Relaxed structures from a DFT study of Sn on In's site next to a vacancy of In in InGaZnO4 (P2/m)

They can include metastable forms and reference structures, such as a clean host or a free molecule. Learned potentials proposed many of the starting structures, and made any amorphous part.

A periodic cell (Ga24In22O96SnZn24, charge -1, net moment 1 μB), relaxed in HSE06:
167
Lattice="-9.4983 3.2922 -8.6329 -2.0037 -9.8765 8.6329 -7.7547 6.5843 8.6329" pbc="T T T"
O -11.444 4.933 -5.449
O -8.601 3.298 -5.325
In -10.497 0.006 -4.293
In -7.627 1.657 -4.309
In -10.501 3.316 -4.308
O -6.639 0.007 -3.317
O -12.407 3.295 -3.306
O -9.539 -1.644 -3.184
O -9.55 1.659 -3.19
Zn -12.451 -0.001 -1.298
Zn -6.687 -0.001 -1.332
Ga -3.804 1.627 -1.255
Zn -12.448 3.297 -1.31
Zn -6.706 3.298 -1.332
Ga -9.559 4.952 -1.278
Zn -12.44 6.587 -1.337
Ga -15.286 8.233 -1.263
Ga -9.547 -1.641 -1.233
Ga -9.554 1.648 -1.24
O -10.443 -3.304 -1.068
O -10.466 0 -1.073
O -10.459 3.308 -1.062
O -4.71 -0.024 -1.048
O -7.7 -1.638 -0.924
O -7.701 1.642 -0.948
O -13.469 1.651 -0.949
O -13.467 4.952 -0.937
O -9.54 -4.947 0.92
O -9.553 -1.64 0.901
O -3.781 -1.643 0.943
O -9.551 1.649 0.867
O -3.786 1.636 0.913
O -15.29 4.95 0.929
O -15.294 8.231 0.928
O -12.534 -3.31 0.965
O -12.558 -0.005 1.017
O -1.037 -0.006 1.023
O -12.529 3.297 1.002
O -6.81 3.28 1.048
O -9.541 4.924 0.966
O -6.802 -3.277 1.065
O -6.801 0.015 1.071
O -12.551 6.583 1.066
Ga -7.728 1.645 1.243
Zn -10.561 -6.584 1.325
Ga -7.704 -4.927 1.258
Zn -10.564 -3.294 1.301
Zn -4.812 -3.286 1.328
Ga -13.471 -1.659 1.251
Ga -7.719 -1.631 1.269
Ga -1.948 -1.644 1.27
Zn -4.81 -0.005 1.324
Ga -13.463 1.644 1.277
Zn -10.564 3.284 1.293
Ga -13.448 4.931 1.259
Zn -16.306 6.59 1.346
Zn -10.594 0.009 1.355
O -13.589 -1.821 3.102
O -13.571 1.801 3.133
O -7.704 -4.942 3.19
O -7.707 -1.629 3.211
O -1.95 -1.636 3.209
O -7.783 1.662 3.214
O -13.436 4.922 3.197
O -7.702 4.918 3.215
O -13.454 8.238 3.194
O -10.605 -3.282 3.269
O -4.86 -3.288 3.324
O -4.864 0.001 3.314
O -10.334 0.092 3.26
O -10.546 3.211 3.299
O -4.892 3.243 3.278
O -16.376 3.331 3.304
O -16.349 6.59 3.328
O -10.595 6.57 3.307
In -15.358 -1.691 4.203
In -15.355 1.68 4.22
In -6.759 -6.584 4.33
In -9.65 -4.907 4.305
In -3.881 -4.936 4.336
In -6.767 -3.282 4.317
In -12.505 -3.185 4.307
In -9.704 -1.601 4.324
In -3.884 -1.643 4.333
In -6.766 0 4.319
Sn -9.664 1.62 4.334
In -3.863 1.644 4.307
In -12.502 3.182 4.319
In -6.75 3.284 4.323
In -15.361 4.936 4.326
In -9.637 4.92 4.311
In -12.501 6.561 4.299
O -8.665 -6.563 5.314
O -2.899 -6.594 5.329
O -14.424 -3.293 5.323
O -8.657 -3.27 5.302
O -2.907 -3.289 5.33
O -8.676 3.21 5.304
O -14.406 3.284 5.34
O -5.812 -8.249 5.432
O -11.567 -4.926 5.427
O -5.819 -4.939 5.442
O -5.822 -1.633 5.446
O -8.667 0.1 5.363
O -17.268 1.635 5.424
O -5.811 1.643 5.432
O -11.555 4.914 5.416
O -11.423 -1.833 5.52
O -14.594 -0.01 5.454
O -11.314 1.84 5.512
Zn -2.945 -6.594 7.33
Zn -8.711 -3.286 7.278
Zn -14.444 3.298 7.315
Zn -8.693 3.279 7.318
Zn -8.693 6.569 7.312
Ga -5.819 -4.944 7.393
Ga -11.526 -1.658 7.359
Ga -5.811 -1.646 7.399
Zn -8.685 0.005 7.357
Ga -17.287 1.641 7.371
Ga -11.51 1.657 7.381
Ga -5.802 1.654 7.382
Ga -11.554 4.917 7.36
Zn -14.383 0.002 7.471
O -6.729 -6.607 7.571
O -6.737 -3.291 7.567
O -18.203 -0.004 7.566
O -12.417 0.011 7.586
O -6.711 0.013 7.59
O -12.469 3.285 7.624
O -6.714 3.303 7.561
O -3.969 -8.255 7.669
O -9.725 -4.928 7.704
O -3.976 -4.944 7.678
O -12.48 -3.299 7.658
O -15.455 -1.641 7.719
O -15.449 1.645 7.722
O -9.715 4.916 7.68
O -9.681 -1.64 7.77
O -9.677 1.648 7.797
O -5.829 -4.945 9.502
O -5.816 -1.652 9.523
O -11.541 -1.641 9.592
O -11.542 1.654 9.6
O -8.803 -3.311 9.717
O -14.53 0.001 9.676
O -8.785 -0.001 9.723
O -8.781 3.31 9.706
Ga -3.949 -8.23 9.888
Zn -6.822 -6.6 9.924
Ga -9.713 -4.947 9.891
Zn -12.563 -3.293 9.934
Zn -6.826 -3.298 9.927
Ga -15.459 -1.652 9.892
Ga -9.699 -1.65 9.885
Ga -9.695 1.653 9.898
Zn -12.532 0.004 9.986
Zn -6.806 0.006 9.952
O -9.698 -1.653 11.843
O -9.705 1.656 11.846
O -6.841 -3.297 11.929
O -12.609 -0.004 11.967
In -8.741 -3.297 12.949
In -11.628 -1.66 12.959
In -8.755 0.004 12.963
O -10.649 -3.323 13.952
O -7.78 -4.946 14.054

A periodic cell (Ga24In22O96SnZn24, charge -2), relaxed in HSE06:
167
Lattice="-9.4983 3.2922 -8.6329 -2.0037 -9.8765 8.6329 -7.7547 6.5843 8.6329" pbc="T T T"
O -11.441 4.93 -5.45
O -8.607 3.295 -5.328
In -10.492 0 -4.292
In -7.623 1.649 -4.33
In -10.5 3.319 -4.306
O -6.64 0.002 -3.323
O -12.405 3.304 -3.307
O -9.538 -1.645 -3.177
O -9.543 1.655 -3.195
Zn -6.698 3.299 -1.351
Zn -12.449 0 -1.302
Zn -6.685 0.001 -1.342
Ga -3.807 1.633 -1.269
Zn -12.446 3.302 -1.31
Ga -9.555 4.956 -1.286
Zn -12.441 6.591 -1.324
Ga -15.296 8.229 -1.257
Ga -9.546 -1.637 -1.229
Ga -9.547 1.652 -1.245
O -10.463 0.007 -1.072
O -10.452 3.309 -1.075
O -10.447 -3.292 -1.047
O -4.708 -0.02 -1.048
O -13.464 1.652 -0.962
O -7.699 -1.628 -0.915
O -7.694 1.647 -0.948
O -13.474 4.952 -0.934
O -9.552 -4.944 0.939
O -12.534 -3.315 0.945
O -9.549 -1.628 0.909
O -3.781 -1.632 0.949
O -9.544 1.654 0.865
O -3.791 1.654 0.919
O -15.292 4.924 0.945
O -12.559 -0.005 1.012
O -1.049 -0.004 1.024
O -12.517 3.3 0.978
O -9.538 4.921 0.955
O -15.309 8.223 0.951
O -6.796 -3.264 1.074
O -6.795 0.023 1.075
O -6.796 3.286 1.056
O -12.546 6.574 1.071
Ga -7.702 -4.931 1.228
Ga -13.476 -1.663 1.244
Ga -7.72 1.653 1.244
Zn -10.567 -6.585 1.318
Zn -10.566 -3.288 1.296
Zn -4.808 -3.282 1.327
Ga -7.715 -1.624 1.273
Ga -1.95 -1.644 1.275
Zn -4.806 0.008 1.327
Ga -13.465 1.65 1.27
Zn -10.56 3.286 1.294
Ga -13.446 4.926 1.26
Zn -16.306 6.574 1.341
Zn -10.597 0.016 1.357
O -13.603 -1.865 3.074
O -13.584 1.851 3.103
O -7.705 -4.93 3.18
O -7.703 -1.619 3.215
O -1.947 -1.637 3.213
O -7.776 1.67 3.215
O -13.431 4.92 3.196
O -7.715 4.921 3.208
O -13.455 8.229 3.183
O -10.605 -3.273 3.266
O -4.853 -3.28 3.324
O -4.857 0.018 3.317
O -10.329 0.1 3.26
O -10.543 3.212 3.298
O -16.354 3.28 3.345
O -4.866 3.294 3.313
O -16.348 6.568 3.328
O -10.594 6.566 3.3
In -6.759 -6.583 4.297
In -9.647 -4.905 4.29
In -3.879 -4.939 4.326
In -6.765 -3.282 4.314
In -12.506 -3.172 4.305
In -15.311 -1.604 4.294
In -9.7 -1.597 4.325
In -3.88 -1.635 4.335
In -6.758 0.009 4.325
In -15.312 1.598 4.309
Sn -9.657 1.626 4.335
In -3.857 1.672 4.31
In -12.505 3.174 4.319
In -6.738 3.3 4.321
In -15.357 4.91 4.328
In -9.636 4.922 4.311
In -12.503 6.561 4.286
O -8.664 -6.567 5.296
O -2.905 -6.593 5.327
O -14.403 -3.301 5.344
O -8.657 -3.269 5.299
O -2.903 -3.289 5.326
O -8.673 3.211 5.306
O -5.815 -8.249 5.417
O -11.56 -4.923 5.42
O -5.816 -4.942 5.428
O -5.816 -1.631 5.44
O -14.655 -0.006 5.41
O -8.663 0.105 5.363
O -5.81 1.65 5.434
O -14.386 3.297 5.363
O -11.553 4.917 5.415
O -11.409 -1.838 5.524
O -17.331 1.647 5.453
O -11.303 1.849 5.517
Zn -2.946 -6.596 7.326
Zn -8.717 -3.281 7.28
Zn -14.421 0.004 7.282
Zn -14.443 3.299 7.33
Zn -8.695 3.274 7.318
Zn -8.694 6.57 7.309
Ga -5.821 -4.943 7.384
Ga -11.535 -1.645 7.359
Ga -5.811 -1.648 7.399
Zn -8.68 0.007 7.362
Ga -17.294 1.643 7.377
Ga -11.516 1.65 7.381
Ga -5.807 1.648 7.384
Ga -11.552 4.919 7.355
O -6.729 -6.607 7.55
O -6.74 -3.291 7.541
O -18.212 -0.005 7.599
O -12.431 0.016 7.61
O -6.712 0.011 7.571
O -12.461 3.287 7.635
O -6.722 3.289 7.594
O -3.977 -8.257 7.662
O -9.722 -4.936 7.691
O -3.974 -4.942 7.665
O -12.474 -3.298 7.66
O -9.715 4.913 7.68
O -15.471 -1.657 7.761
O -9.686 -1.63 7.766
O -9.681 1.643 7.801
O -15.462 1.665 7.763
O -5.831 -4.939 9.471
O -5.816 -1.659 9.493
O -11.542 -1.642 9.59
O -11.538 1.657 9.612
O -8.813 -3.311 9.683
O -14.54 0.002 9.694
O -8.773 -0.003 9.728
O -8.787 3.308 9.713
Ga -3.953 -8.226 9.89
Ga -9.711 -4.947 9.891
Zn -12.561 -3.295 9.928
Zn -6.832 -3.3 9.937
Ga -15.459 -1.647 9.858
Ga -9.701 -1.65 9.885
Zn -12.558 0.005 9.944
Ga -9.694 1.647 9.902
Zn -6.809 -6.576 9.97
Zn -6.794 -0.021 10.005
O -9.707 -1.656 11.836
O -6.893 -3.297 11.897
O -12.604 -0.002 11.949
O -9.695 1.648 11.85
In -11.628 -1.657 12.945
In -8.736 -3.296 12.959
In -8.746 -0.01 12.97
O -10.657 -3.319 13.951
O -7.842 -4.958 14.083

A periodic cell (Ga24In22O96SnZn24, charge -1, net moment 1 μB), relaxed in DD-r2SCAN (24.7% exact exchange):
167
Lattice="-9.4467 3.2725 -8.5453 -1.9887 -9.8174 8.5453 -7.7065 6.545 8.5453" pbc="T T T"
O -11.38 4.905 -5.398
O -8.555 3.278 -5.276
In -10.44 0.006 -4.253
In -7.586 1.647 -4.265
In -10.444 3.297 -4.266
O -6.603 0.006 -3.28
O -12.338 3.275 -3.272
O -9.487 -1.634 -3.151
O -9.498 1.649 -3.158
Zn -12.38 -0.001 -1.28
Zn -6.649 -0.001 -1.31
Zn -12.376 3.277 -1.292
Zn -6.669 3.278 -1.311
Ga -9.508 4.923 -1.257
Zn -12.368 6.548 -1.316
Ga -9.496 -1.632 -1.218
Ga -9.503 1.638 -1.225
Ga -3.785 1.617 -1.237
Ga -15.199 8.183 -1.244
O -10.384 -3.285 -1.057
O -10.407 0 -1.061
O -10.4 3.288 -1.051
O -4.685 -0.024 -1.034
O -7.659 -1.629 -0.915
O -13.395 1.642 -0.942
O -7.661 1.632 -0.941
O -13.391 4.922 -0.929
O -9.484 -4.918 0.909
O -12.462 -3.29 0.95
O -9.499 -1.631 0.89
O -3.759 -1.633 0.931
O -9.497 1.639 0.858
O -3.763 1.626 0.903
O -15.201 4.92 0.918
O -15.204 8.182 0.917
O -6.765 -3.258 1.049
O -12.487 -0.006 0.995
O -1.032 -0.005 1.007
O -12.457 3.276 0.986
O -6.772 3.26 1.032
O -9.486 4.894 0.954
O -6.763 0.015 1.055
O -12.48 6.543 1.052
Ga -7.658 -4.899 1.238
Ga -13.391 -1.649 1.228
Ga -7.675 -1.622 1.247
Ga -1.936 -1.634 1.248
Ga -7.684 1.634 1.224
Ga -13.369 4.9 1.238
Zn -10.502 -6.545 1.302
Zn -10.505 -3.275 1.278
Zn -4.788 -3.266 1.305
Zn -10.538 0.008 1.328
Zn -4.786 -0.005 1.3
Ga -13.383 1.633 1.253
Zn -10.506 3.263 1.273
Zn -16.214 6.55 1.322
O -13.507 -1.808 3.065
O -13.488 1.786 3.096
O -7.66 -4.912 3.154
O -10.543 -3.264 3.231
O -7.665 -1.62 3.173
O -1.938 -1.626 3.17
O -10.276 0.093 3.22
O -7.74 1.653 3.178
O -4.865 3.223 3.239
O -13.357 4.889 3.161
O -7.657 4.887 3.179
O -13.376 8.186 3.159
O -4.833 -3.269 3.285
O -4.836 0 3.274
O -10.484 3.192 3.262
O -16.28 3.312 3.264
O -16.253 6.55 3.289
O -10.533 6.53 3.27
In -15.268 -1.682 4.156
In -15.265 1.669 4.172
In -6.72 -6.546 4.284
In -9.594 -4.878 4.261
In -3.858 -4.907 4.291
In -6.729 -3.263 4.271
In -12.432 -3.167 4.262
In -9.649 -1.592 4.277
In -3.861 -1.634 4.286
In -6.727 0 4.272
Sn -9.609 1.61 4.288
In -3.841 1.633 4.262
In -12.429 3.162 4.275
In -6.711 3.264 4.28
In -15.272 4.906 4.281
In -9.581 4.89 4.267
In -12.428 6.521 4.255
O -2.881 -6.555 5.277
O -8.615 -6.524 5.264
O -14.342 -3.273 5.271
O -2.89 -3.269 5.277
O -8.608 -3.249 5.251
O -8.616 0.099 5.309
O -8.626 3.189 5.253
O -14.323 3.263 5.288
O -5.779 -8.201 5.378
O -11.5 -4.895 5.375
O -5.786 -4.909 5.387
O -5.788 -1.624 5.391
O -14.502 -0.011 5.398
O -17.164 1.624 5.371
O -5.778 1.631 5.379
O -11.488 4.883 5.365
O -11.359 -1.819 5.468
O -11.249 1.827 5.46
Zn -8.658 -3.266 7.212
Zn -14.358 3.277 7.249
Zn -8.638 6.529 7.246
Zn -2.924 -6.555 7.26
Ga -5.787 -4.915 7.32
Ga -11.46 -1.647 7.294
Ga -5.778 -1.637 7.326
Zn -8.632 0.004 7.287
Ga -17.185 1.63 7.301
Ga -11.443 1.646 7.315
Ga -5.769 1.643 7.312
Zn -8.638 3.259 7.251
Ga -11.488 4.887 7.294
Zn -14.292 0.001 7.4
O -6.689 -6.568 7.495
O -6.696 -3.272 7.492
O -18.096 -0.004 7.491
O -12.343 0.011 7.517
O -6.671 0.013 7.515
O -6.672 3.283 7.487
O -3.946 -8.206 7.589
O -9.669 -4.899 7.625
O -3.954 -4.916 7.596
O -12.406 -3.279 7.583
O -15.362 -1.629 7.641
O -15.357 1.631 7.642
O -12.396 3.264 7.551
O -9.658 4.886 7.602
O -9.624 -1.63 7.69
O -9.619 1.636 7.716
O -5.791 -4.916 9.406
O -5.779 -1.643 9.427
O -11.47 -1.633 9.495
O -11.47 1.645 9.502
O -8.749 -3.292 9.613
O -14.443 0.001 9.58
O -8.732 -0.002 9.622
O -8.727 3.289 9.603
Ga -3.921 -8.181 9.778
Zn -6.783 -6.561 9.814
Ga -9.653 -4.918 9.783
Zn -12.49 -3.275 9.827
Zn -6.785 -3.279 9.817
Ga -15.364 -1.643 9.785
Ga -9.637 -1.641 9.781
Zn -6.765 0.005 9.841
Ga -9.633 1.642 9.793
Zn -12.458 0.003 9.876
O -9.637 -1.645 11.721
O -9.645 1.646 11.723
O -6.799 -3.278 11.803
O -12.532 -0.005 11.842
In -8.686 -3.279 12.817
In -11.557 -1.651 12.828
In -8.699 0.003 12.832
O -10.582 -3.304 13.813
O -7.727 -4.917 13.914

A periodic cell (Ga24In22O96SnZn24, charge -2), relaxed in DD-r2SCAN (24.7% exact exchange):
167
Lattice="-9.4467 3.2725 -8.5453 -1.9887 -9.8174 8.5453 -7.7065 6.545 8.5453" pbc="T T T"
O -11.376 4.902 -5.398
O -8.56 3.275 -5.276
In -7.582 1.639 -4.285
In -10.442 3.3 -4.262
In -10.434 0 -4.25
O -6.605 0.001 -3.284
O -12.337 3.284 -3.271
O -9.491 1.645 -3.16
O -9.485 -1.636 -3.142
Zn -12.378 -0.001 -1.283
Zn -6.647 0.001 -1.317
Zn -12.374 3.283 -1.29
Zn -6.66 3.279 -1.326
Ga -9.504 4.926 -1.263
Zn -12.369 6.551 -1.301
Ga -9.494 -1.629 -1.212
Ga -9.496 1.641 -1.228
Ga -3.788 1.623 -1.248
Ga -15.209 8.179 -1.236
O -10.404 0.006 -1.058
O -10.394 3.288 -1.062
O -10.387 -3.273 -1.034
O -4.682 -0.02 -1.032
O -13.39 1.642 -0.955
O -7.658 -1.619 -0.904
O -7.654 1.636 -0.939
O -13.399 4.922 -0.923
O -9.497 -4.914 0.931
O -12.462 -3.295 0.933
O -9.495 -1.619 0.901
O -3.759 -1.623 0.938
O -9.489 1.644 0.858
O -3.768 1.644 0.91
O -15.202 4.893 0.937
O -9.483 4.89 0.945
O -15.219 8.174 0.944
O -12.489 -0.006 0.993
O -1.043 -0.004 1.011
O -12.445 3.279 0.965
O -6.758 3.265 1.041
O -6.759 -3.246 1.063
O -6.757 0.022 1.061
O -12.475 6.533 1.06
Ga -7.657 -4.902 1.213
Ga -13.397 -1.653 1.222
Ga -13.386 1.638 1.248
Ga -7.676 1.642 1.226
Ga -13.367 4.894 1.242
Zn -10.508 -6.546 1.298
Zn -10.508 -3.268 1.276
Zn -4.783 -3.263 1.307
Ga -7.671 -1.615 1.253
Ga -1.937 -1.634 1.254
Zn -10.54 0.015 1.331
Zn -4.781 0.008 1.304
Zn -10.503 3.265 1.276
Zn -16.213 6.534 1.319
O -13.524 -1.853 3.039
O -7.66 -4.901 3.148
O -13.503 1.836 3.069
O -10.544 -3.255 3.23
O -7.66 -1.609 3.179
O -1.935 -1.627 3.176
O -10.271 0.1 3.222
O -7.733 1.661 3.179
O -13.351 4.887 3.162
O -7.67 4.89 3.173
O -13.376 8.178 3.15
O -4.826 -3.261 3.287
O -4.829 0.018 3.279
O -10.481 3.193 3.263
O -16.257 3.259 3.307
O -4.838 3.275 3.275
O -16.252 6.528 3.291
O -10.532 6.525 3.266
In -9.592 -4.876 4.248
In -12.43 6.519 4.246
In -6.72 -6.545 4.255
In -3.856 -4.91 4.282
In -6.727 -3.262 4.27
In -12.434 -3.153 4.263
In -15.222 -1.596 4.252
In -9.644 -1.588 4.279
In -3.857 -1.625 4.29
In -6.719 0.009 4.279
In -15.223 1.588 4.267
Sn -9.602 1.616 4.292
In -3.834 1.662 4.265
In -12.432 3.153 4.278
In -6.699 3.28 4.277
In -15.267 4.88 4.283
In -9.579 4.891 4.271
O -8.613 -6.528 5.248
O -8.607 -3.248 5.249
O -2.886 -6.554 5.275
O -14.321 -3.283 5.294
O -2.885 -3.269 5.274
O -8.612 0.105 5.31
O -8.622 3.19 5.256
O -14.303 3.278 5.314
O -5.781 -8.201 5.367
O -11.494 -4.892 5.37
O -5.783 -4.913 5.375
O -5.783 -1.62 5.386
O -14.567 -0.007 5.362
O -17.227 1.636 5.4
O -5.776 1.639 5.382
O -11.486 4.885 5.366
O -11.344 -1.824 5.473
O -11.236 1.836 5.467
Zn -8.664 -3.262 7.216
Zn -14.331 0.003 7.223
Zn -8.639 6.53 7.245
Zn -2.925 -6.557 7.257
Ga -5.789 -4.914 7.312
Ga -11.469 -1.635 7.296
Ga -5.778 -1.638 7.326
Zn -8.627 0.005 7.293
Ga -17.192 1.632 7.31
Ga -11.45 1.638 7.318
Ga -5.773 1.637 7.315
Zn -14.356 3.277 7.265
Zn -8.641 3.253 7.252
Ga -11.486 4.888 7.292
O -6.689 -6.568 7.477
O -6.7 -3.272 7.465
O -18.104 -0.006 7.526
O -12.356 0.015 7.543
O -6.671 0.011 7.499
O -6.681 3.269 7.522
O -3.953 -8.208 7.585
O -9.665 -4.907 7.615
O -3.952 -4.914 7.583
O -12.401 -3.277 7.586
O -12.388 3.266 7.564
O -9.658 4.883 7.605
O -15.38 -1.648 7.683
O -9.629 -1.619 7.688
O -9.623 1.632 7.723
O -15.371 1.654 7.684
O -5.794 -4.909 9.375
O -5.778 -1.651 9.397
O -11.47 -1.634 9.496
O -11.466 1.647 9.517
O -8.759 -3.292 9.582
O -14.453 0.001 9.595
O -8.718 -0.004 9.63
O -8.733 3.288 9.612
Ga -3.925 -8.176 9.783
Ga -9.651 -4.918 9.784
Zn -12.487 -3.276 9.824
Zn -6.79 -3.28 9.829
Ga -15.364 -1.638 9.756
Ga -9.639 -1.64 9.782
Zn -12.484 0.004 9.838
Ga -9.631 1.636 9.798
Zn -6.768 -6.536 9.859
Zn -6.752 -0.022 9.894
O -9.647 -1.648 11.715
O -9.634 1.638 11.728
O -6.849 -3.279 11.775
O -12.528 -0.004 11.825
In -8.682 -3.278 12.829
In -11.557 -1.648 12.816
In -8.69 -0.011 12.838
O -10.591 -3.301 13.815
O -7.79 -4.93 13.944

A periodic cell (Ga24In22O96SnZn24, charge -1, net moment 1 μB), relaxed in r2SCAN:
167
Lattice="-9.5138 3.2959 -8.5977 -2.0024 -9.8877 8.5977 -7.7605 6.5918 8.5977" pbc="T T T"
O -11.459 4.946 -5.432
O -8.613 3.3 -5.329
In -10.511 0.005 -4.282
In -7.639 1.656 -4.305
In -10.517 3.323 -4.298
O -6.65 0.007 -3.303
O -12.423 3.304 -3.286
O -9.554 -1.645 -3.168
O -9.56 1.662 -3.181
Zn -12.47 -0.001 -1.292
Zn -6.695 0.005 -1.323
Zn -12.463 3.293 -1.3
Zn -6.708 3.302 -1.322
Ga -9.57 4.951 -1.263
Zn -12.448 6.578 -1.303
Ga -9.568 -1.637 -1.224
Ga -3.814 1.637 -1.243
Ga -9.568 1.651 -1.234
Ga -15.327 8.237 -1.246
O -10.489 0.006 -1.064
O -10.479 3.309 -1.056
O -10.473 -3.297 -1.047
O -4.722 -0.017 -1.038
O -7.714 -1.628 -0.915
O -7.71 1.648 -0.945
O -13.484 1.65 -0.948
O -13.488 4.945 -0.92
O -9.551 -4.946 0.906
O -9.57 -1.635 0.897
O -3.789 -1.636 0.931
O -9.562 1.651 0.863
O -3.798 1.653 0.91
O -15.316 4.935 0.935
O -15.31 8.236 0.915
O -12.55 -3.307 0.956
O -6.807 -3.28 1.031
O -12.572 -0.008 1.006
O -1.04 -0.001 1.011
O -12.538 3.291 0.991
O -6.8 3.284 1.041
O -9.553 4.921 0.951
O -12.563 6.587 1.033
O -6.801 0.019 1.056
Ga -7.71 -4.932 1.234
Ga -13.493 -1.657 1.245
Ga -7.729 -1.626 1.247
Ga -1.948 -1.644 1.249
Ga -7.731 1.65 1.226
Ga -13.465 4.926 1.241
Zn -10.577 -6.591 1.292
Zn -10.584 -3.29 1.28
Zn -4.816 -3.286 1.303
Zn -10.614 0.013 1.336
Zn -4.816 0.005 1.305
Ga -13.484 1.639 1.267
Zn -10.579 3.283 1.281
Zn -16.328 6.586 1.318
O -13.616 -1.826 3.092
O -13.598 1.808 3.119
O -7.706 -4.955 3.156
O -10.618 -3.285 3.242
O -7.715 -1.634 3.184
O -1.95 -1.637 3.185
O -10.361 0.091 3.238
O -7.789 1.665 3.194
O -13.445 4.925 3.174
O -7.72 4.922 3.191
O -13.461 8.251 3.161
O -4.865 -3.288 3.286
O -4.864 0.013 3.287
O -10.562 3.213 3.278
O -16.376 3.293 3.311
O -4.875 3.289 3.289
O -16.365 6.588 3.296
O -10.611 6.572 3.272
In -6.763 -6.593 4.314
In -9.66 -4.915 4.278
In -3.884 -4.942 4.301
In -6.771 -3.286 4.296
In -12.52 -3.183 4.293
In -15.351 -1.636 4.287
In -9.711 -1.604 4.302
In -3.886 -1.64 4.308
In -6.768 0.003 4.298
In -15.352 1.628 4.299
Sn -9.676 1.619 4.317
In -3.865 1.663 4.292
In -12.518 3.179 4.307
In -6.753 3.292 4.303
In -15.378 4.928 4.302
In -9.649 4.922 4.294
In -12.515 6.565 4.28
O -8.677 -6.573 5.292
O -2.911 -6.6 5.306
O -14.426 -3.305 5.336
O -8.666 -3.278 5.282
O -2.911 -3.292 5.308
O -8.674 0.092 5.345
O -8.686 3.21 5.294
O -14.41 3.301 5.347
O -5.815 -8.26 5.407
O -11.574 -4.931 5.408
O -5.818 -4.945 5.411
O -5.822 -1.636 5.42
O -17.333 1.642 5.423
O -5.815 1.645 5.419
O -11.568 4.919 5.402
O -11.432 -1.83 5.508
O -14.604 -0.005 5.456
O -11.33 1.834 5.501
Zn -2.953 -6.595 7.298
Zn -8.716 -3.291 7.257
Ga -11.543 -1.657 7.344
Zn -8.686 -0.001 7.334
Ga -17.328 1.646 7.349
Zn -14.453 3.315 7.31
Zn -8.703 3.277 7.298
Ga -11.567 4.927 7.344
Zn -8.708 6.581 7.287
Ga -5.827 -4.947 7.365
Ga -5.818 -1.654 7.373
Zn -14.433 0.001 7.354
Ga -5.814 1.644 7.362
Ga -11.528 1.653 7.364
O -6.739 -6.61 7.527
O -6.749 -3.297 7.522
O -3.973 -8.258 7.643
O -3.977 -4.947 7.641
O -12.492 -3.308 7.641
O -18.241 -0.004 7.57
O -12.455 0.01 7.596
O -6.722 0.005 7.559
O -12.482 3.29 7.611
O -6.73 3.293 7.562
O -9.728 -4.938 7.673
O -15.474 -1.65 7.677
O -9.687 -1.641 7.738
O -15.471 1.652 7.676
O -9.72 4.921 7.653
O -9.685 1.639 7.765
O -5.836 -4.946 9.45
O -5.823 -1.666 9.471
O -11.551 -1.65 9.543
O -14.543 0.001 9.565
O -11.549 1.657 9.557
O -8.802 -3.318 9.661
O -8.777 -0.005 9.682
O -8.786 3.313 9.656
Ga -3.952 -8.234 9.837
Ga -9.715 -4.956 9.838
Ga -15.469 -1.655 9.833
Ga -9.699 -1.656 9.834
Ga -9.694 1.65 9.848
Zn -6.819 -6.59 9.913
Zn -12.572 -3.305 9.879
Zn -6.83 -3.306 9.902
Zn -12.551 0.002 9.903
Zn -6.803 -0.018 9.936
O -9.713 -1.658 11.782
O -9.708 1.654 11.789
O -6.857 -3.302 11.877
O -12.627 -0.006 11.88
In -8.75 -3.303 12.893
In -11.64 -1.662 12.891
In -8.757 -0.003 12.907
O -10.667 -3.324 13.902
O -7.826 -4.958 14.022
